Relaxed structures: Cmmm Nb5B6(010) on F-43m YNiSb(100)

4 cells of Nb5B6(010) on 2 of YNiSb(100), with [001] along [001]; the film is strained by +0.1% and −4.3% in the plane and +1.2% along its normal. The learned potential PET-MAD placed the film on the substrate, for up to three pairs of terminations. DFT then relaxed up to 6 Å on each side of the interface, with the rest of the substrate held and the rest of the film rigid, and the same atoms of each slab alone.

The interface (48 B, 40 Nb, 14 Ni, 14 Sb and 14 Y atoms), relaxed in r2SCAN+rVV10:
130
Lattice="4.4633 4.4633 0 -4.4633 4.4633 0 0 0 57.6" pbc="T T F"
Ni -2.23 4.466 6.728
Sb -2.235 2.242 7.864
Y 0.083 4.466 7.91
Y 4.376 4.467 7.91
Sb -2.234 6.688 7.862
Ni 0 2.235 9.48
Ni 0 6.698 9.48
Y -2.234 2.239 11.042
Sb 0.006 4.463 11.044
Sb 4.453 4.464 11.045
Y -2.232 6.688 11.042
Ni -2.232 4.463 12.61
Ni 2.232 4.463 12.61
Y 0 0 14.188
Sb -2.232 2.232 14.188
Sb 2.232 2.232 14.188
Y 0 4.463 14.188
Ni 0 2.232 15.766
Ni 0 6.695 15.766
Sb 0 0 17.344
Y -2.232 2.232 17.344
Y 2.232 2.232 17.344
Sb 0 4.463 17.344
Ni -2.232 4.463 18.922
Ni 2.232 4.463 18.922
Y 0 0 20.5
Sb -2.232 2.232 20.5
Sb 2.232 2.232 20.5
Y 0 4.463 20.5
Ni 0 2.232 22.078
Ni 0 6.695 22.078
Y -2.224 2.236 23.645
Y 2.225 2.237 23.645
Sb 0.001 4.479 23.651
Sb 0.001 8.919 23.654
Ni -2.231 4.47 25.205
Ni 2.235 4.471 25.204
Sb -2.031 2.242 26.759
Sb 2.037 2.246 26.759
Y 0 4.719 26.789
Y 0.004 8.696 26.802
Ni 0.005 2.26 28.363
Nb -2.135 6.74 29.674
Nb 2.149 6.73 29.674
Nb 0.004 0.016 29.875
Nb 0.013 4.523 29.875
B 0.008 2.271 30.538
B -2.224 4.503 30.608
B 2.239 4.503 30.625
B 0.008 6.733 30.682
B 1.149 1.173 31.52
B -1.133 3.369 31.521
B 3.339 3.37 31.599
B 1.139 5.635 31.599
Nb -1.101 1.155 32.349
Nb 1.116 3.387 32.35
Nb -3.342 3.393 32.382
Nb -1.106 5.613 32.382
Nb 1.12 1.156 34.224
Nb -1.104 3.387 34.224
Nb 3.355 3.39 34.225
Nb 1.124 5.616 34.225
B -1.108 1.155 34.98
B -3.34 3.387 34.98
B 1.123 3.387 34.98
B -1.108 5.619 34.98
B 0.008 0.041 35.945
B -2.224 2.273 35.945
B 2.24 2.273 35.945
B 0.008 4.504 35.945
Nb 0.009 2.273 36.856
Nb -2.223 4.505 36.856
Nb 2.241 4.505 36.856
Nb 0.009 6.736 36.856
B 0.008 0.041 37.768
B -2.224 2.273 37.768
B 2.239 2.273 37.768
B 0.008 4.504 37.768
B -1.108 1.157 38.734
B -3.34 3.388 38.734
B 1.123 3.388 38.734
B -1.108 5.62 38.734
Nb 1.123 1.156 39.492
Nb -1.109 3.387 39.492
Nb 3.354 3.387 39.492
Nb 1.123 5.619 39.492
Nb -1.109 1.156 41.326
Nb -3.341 3.388 41.326
Nb 1.122 3.388 41.326
Nb -1.109 5.619 41.326
B 1.123 1.156 42.099
B -1.108 3.388 42.099
B 3.355 3.388 42.099
B 1.123 5.619 42.099
B 0.007 2.272 43.13
B -2.224 4.504 43.13
B 2.239 4.504 43.13
B 0.007 6.736 43.13
Nb 0.007 0.04 43.903
Nb -2.224 2.271 43.903
Nb 2.239 2.271 43.903
Nb 0.007 4.503 43.903
Nb 0.006 2.272 45.737
Nb -2.225 4.503 45.737
Nb 2.238 4.503 45.737
Nb 0.006 6.735 45.737
B 0.006 0.041 46.493
B -2.225 2.273 46.493
B 2.238 2.273 46.493
B 0.006 4.504 46.493
B -1.111 1.157 47.452
B -3.343 3.389 47.452
B 1.12 3.389 47.452
B -1.111 5.621 47.452
Nb 1.123 1.158 48.355
Nb -1.109 3.39 48.355
Nb 3.354 3.39 48.355
Nb 1.123 5.621 48.355
B -1.111 1.157 49.267
B -3.343 3.389 49.267
B 1.121 3.389 49.267
B -1.111 5.62 49.267
B 0.005 0.04 50.221
B -2.227 2.272 50.221
B 2.237 2.272 50.221
B 0.005 4.503 50.221
Nb 0.006 2.274 50.939
Nb -2.226 4.505 50.939
Nb 2.237 4.505 50.939
Nb 0.006 6.737 50.939

The strained slab of Cmmm Nb5B6(010) alone (48 B and 40 Nb atoms), relaxed in r2SCAN+rVV10:
88
Lattice="4.4633 4.4633 0 -4.4633 4.4633 0 0 0 34.56" pbc="T T F"
Nb 0.012 0.052 6.679
Nb -2.219 2.281 6.68
Nb 2.243 2.281 6.68
Nb 0.012 4.514 6.68
B 0.012 2.282 7.488
B -2.22 4.513 7.488
B 2.243 4.513 7.488
B 0.012 6.745 7.487
B 1.128 1.166 8.42
B -1.104 3.398 8.419
B 3.359 3.398 8.419
B 1.128 5.629 8.42
Nb -1.104 1.166 9.241
Nb -3.336 3.398 9.24
Nb 1.128 3.398 9.241
Nb -1.104 5.629 9.24
Nb 1.128 1.166 11.11
Nb -1.104 3.398 11.11
Nb 3.359 3.398 11.11
Nb 1.128 5.629 11.11
B -1.104 1.166 11.861
B -3.336 3.397 11.861
B 1.127 3.397 11.861
B -1.104 5.629 11.861
B 0.012 0.051 12.826
B -2.22 2.283 12.826
B 2.244 2.283 12.826
B 0.012 4.514 12.826
Nb 0.013 2.283 13.737
Nb -2.219 4.515 13.737
Nb 2.245 4.515 13.737
Nb 0.013 6.746 13.737
B 0.012 0.051 14.649
B -2.22 2.283 14.649
B 2.243 2.283 14.649
B 0.012 4.515 14.649
B -1.104 1.167 15.615
B -3.336 3.398 15.615
B 1.127 3.398 15.615
B -1.104 5.63 15.615
Nb 1.127 1.166 16.373
Nb -1.105 3.398 16.373
Nb 3.358 3.398 16.373
Nb 1.127 5.629 16.373
Nb -1.105 1.166 18.207
Nb -3.337 3.398 18.207
Nb 1.126 3.398 18.207
Nb -1.105 5.63 18.207
B 1.127 1.166 18.98
B -1.104 3.398 18.98
B 3.359 3.398 18.98
B 1.127 5.629 18.98
B 0.011 2.283 20.011
B -2.22 4.514 20.011
B 2.243 4.514 20.011
B 0.011 6.746 20.011
Nb 0.011 0.05 20.784
Nb -2.22 2.281 20.784
Nb 2.243 2.281 20.784
Nb 0.011 4.513 20.784
Nb 0.01 2.282 22.618
Nb -2.221 4.513 22.618
Nb 2.242 4.513 22.618
Nb 0.01 6.745 22.618
B 0.01 0.051 23.373
B -2.221 2.283 23.373
B 2.242 2.283 23.373
B 0.01 4.514 23.373
B -1.107 1.168 24.332
B -3.339 3.399 24.332
B 1.125 3.399 24.332
B -1.107 5.631 24.332
Nb 1.126 1.168 25.236
Nb -1.105 3.4 25.236
Nb 3.358 3.4 25.236
Nb 1.127 5.631 25.236
B -1.107 1.167 26.147
B -3.339 3.399 26.147
B 1.125 3.399 26.147
B -1.107 5.631 26.147
B 0.009 0.05 27.102
B -2.223 2.282 27.102
B 2.24 2.282 27.102
B 0.009 4.514 27.102
Nb 0.01 2.284 27.82
Nb -2.222 4.515 27.82
Nb 2.241 4.515 27.82
Nb 0.01 6.747 27.82

The interface (48 B, 40 Nb, 14 Ni, 14 Sb and 14 Y atoms), relaxed in r2SCAN+rVV10:
130
Lattice="4.4633 4.4633 0 -4.4633 4.4633 0 0 0 57.6" pbc="T T F"
Ni -2.23 4.466 6.73
Sb -2.235 2.242 7.866
Y 0.083 4.466 7.912
Y 4.376 4.467 7.912
Sb -2.234 6.688 7.864
Ni 0 2.235 9.482
Ni 0 6.698 9.482
Y -2.234 2.239 11.043
Sb 0.006 4.463 11.046
Sb 4.453 4.464 11.046
Y -2.232 6.688 11.043
Ni -2.232 4.463 12.611
Ni 2.232 4.463 12.611
Y 0 0 14.189
Sb -2.232 2.232 14.189
Sb 2.232 2.232 14.189
Y 0 4.463 14.189
Ni 0 2.232 15.767
Ni 0 6.695 15.767
Sb 0 0 17.345
Y -2.232 2.232 17.345
Y 2.232 2.232 17.345
Sb 0 4.463 17.345
Ni -2.232 4.463 18.923
Ni 2.232 4.463 18.923
Y 0 0 20.501
Sb -2.232 2.232 20.501
Sb 2.232 2.232 20.501
Y 0 4.463 20.501
Ni 0 2.232 22.079
Ni 0 6.695 22.079
Y -2.224 2.233 23.647
Y 2.227 2.236 23.647
Sb 0.001 4.476 23.65
Sb 0.004 8.918 23.651
Ni -2.228 4.467 25.204
Ni 2.237 4.467 25.203
Sb -2.038 2.247 26.767
Sb 2.052 2.23 26.766
Y 0.015 4.705 26.781
Y -0.004 8.698 26.789
Ni 0.01 2.247 28.344
Nb -2.15 6.727 29.693
Nb 2.176 6.708 29.694
Nb -4.452 4.465 29.85
Nb 0.02 4.505 29.85
B 0.015 2.255 30.516
B -2.216 4.486 30.565
B 2.246 4.486 30.596
B 0.014 6.717 30.618
B 1.143 1.147 31.45
B -1.113 3.362 31.45
B 3.354 3.362 31.513
B 1.138 5.609 31.513
Nb -1.096 1.14 32.407
Nb -3.328 3.373 32.43
Nb 1.126 3.369 32.407
Nb -1.105 5.599 32.43
B 1.129 1.14 33.32
B -1.099 3.369 33.32
B 3.358 3.373 33.333
B 1.135 5.599 33.333
B 0.015 2.254 34.287
B -2.217 4.486 34.293
B 2.247 4.486 34.289
B 0.015 6.718 34.3
Nb 0.015 0.023 35.057
Nb -2.217 2.254 35.057
Nb 2.247 2.254 35.057
Nb 0.015 4.486 35.057
Nb 0.014 2.255 36.891
Nb -2.217 4.486 36.891
Nb 2.246 4.486 36.891
Nb 0.014 6.718 36.891
B 0.015 0.023 37.665
B -2.216 2.255 37.665
B 2.247 2.255 37.665
B 0.015 4.486 37.665
B -1.101 1.139 38.696
B -3.332 3.371 38.696
B 1.131 3.371 38.696
B -1.101 5.603 38.696
Nb 1.131 1.138 39.468
Nb -1.101 3.37 39.468
Nb 3.363 3.37 39.468
Nb 1.131 5.602 39.468
Nb -1.102 1.139 41.302
Nb -3.333 3.37 41.302
Nb 1.13 3.37 41.302
Nb -1.102 5.602 41.302
B 1.131 1.138 42.062
B -1.1 3.37 42.062
B 3.363 3.37 42.062
B 1.131 5.602 42.062
B 0.016 2.255 43.027
B -2.216 4.487 43.027
B 2.247 4.487 43.027
B 0.016 6.719 43.027
Nb 0.017 0.024 43.938
Nb -2.215 2.256 43.938
Nb 2.248 2.256 43.938
Nb 0.017 4.487 43.938
B 0.016 2.256 44.85
B -2.216 4.487 44.85
B 2.247 4.487 44.85
B 0.016 6.719 44.85
B 1.131 1.139 45.816
B -1.1 3.371 45.816
B 3.363 3.371 45.816
B 1.131 5.603 45.816
Nb -1.1 1.139 46.566
Nb -3.332 3.371 46.566
Nb 1.131 3.371 46.566
Nb -1.1 5.603 46.566
Nb 1.132 1.138 48.4
Nb -1.1 3.37 48.4
Nb 3.364 3.37 48.4
Nb 1.132 5.601 48.4
B -1.101 1.139 49.179
B -3.332 3.37 49.179
B 1.131 3.37 49.179
B -1.101 5.602 49.179
B 0.015 0.021 50.164
B -2.217 2.253 50.164
B 2.246 2.253 50.164
B 0.015 4.485 50.164
Nb 0.016 2.256 50.934
Nb -2.216 4.488 50.934
Nb 2.247 4.488 50.934
Nb 0.016 6.719 50.934

The strained slab of Cmmm Nb5B6(010) alone (48 B and 40 Nb atoms), relaxed in r2SCAN+rVV10:
88
Lattice="4.4633 4.4633 0 -4.4633 4.4633 0 0 0 34.56" pbc="T T F"
Nb 0.022 0.025 6.705
Nb -2.21 2.257 6.705
Nb 2.253 2.257 6.705
Nb 0.022 4.489 6.705
B 0.022 2.257 7.446
B -2.21 4.489 7.446
B 2.253 4.489 7.446
B 0.022 6.72 7.446
B 1.137 1.141 8.356
B -1.094 3.373 8.356
B 3.369 3.373 8.356
B 1.137 5.605 8.356
Nb -1.094 1.141 9.307
Nb -3.326 3.373 9.307
Nb 1.137 3.373 9.307
Nb -1.094 5.605 9.307
B 1.137 1.141 10.212
B -1.094 3.373 10.212
B 3.369 3.373 10.212
B 1.137 5.605 10.212
B 0.022 2.257 11.173
B -2.21 4.489 11.173
B 2.253 4.489 11.173
B 0.022 6.72 11.173
Nb 0.022 0.025 11.943
Nb -2.21 2.257 11.943
Nb 2.253 2.257 11.943
Nb 0.022 4.489 11.943
Nb 0.021 2.257 13.776
Nb -2.211 4.489 13.776
Nb 2.253 4.489 13.776
Nb 0.021 6.721 13.776
B 0.022 0.026 14.55
B -2.21 2.257 14.55
B 2.254 2.257 14.55
B 0.022 4.489 14.55
B -1.094 1.142 15.581
B -3.325 3.374 15.581
B 1.138 3.374 15.581
B -1.094 5.606 15.581
Nb 1.138 1.141 16.353
Nb -1.094 3.373 16.353
Nb 3.369 3.373 16.353
Nb 1.138 5.604 16.353
Nb -1.095 1.141 18.187
Nb -3.327 3.373 18.187
Nb 1.137 3.373 18.187
Nb -1.095 5.605 18.187
B 1.138 1.141 18.947
B -1.094 3.373 18.947
B 3.37 3.373 18.947
B 1.138 5.604 18.947
B 0.022 2.258 19.912
B -2.209 4.49 19.912
B 2.254 4.49 19.912
B 0.023 6.721 19.912
Nb 0.024 0.027 20.823
Nb -2.208 2.258 20.823
Nb 2.255 2.258 20.823
Nb 0.023 4.49 20.823
B 0.022 2.258 21.735
B -2.209 4.49 21.735
B 2.254 4.49 21.735
B 0.022 6.721 21.735
B 1.138 1.142 22.701
B -1.094 3.374 22.701
B 3.37 3.374 22.701
B 1.138 5.605 22.701
Nb -1.094 1.142 23.451
Nb -3.325 3.374 23.451
Nb 1.138 3.374 23.451
Nb -1.094 5.605 23.451
Nb 1.139 1.141 25.285
Nb -1.093 3.372 25.285
Nb 3.37 3.372 25.285
Nb 1.139 5.604 25.285
B -1.094 1.141 26.065
B -3.326 3.373 26.065
B 1.138 3.373 26.065
B -1.094 5.604 26.065
B 0.021 0.024 27.049
B -2.21 2.256 27.049
B 2.253 2.256 27.049
B 0.022 4.487 27.049
Nb 0.022 2.259 27.819
Nb -2.209 4.49 27.819
Nb 2.254 4.49 27.819
Nb 0.023 6.722 27.819
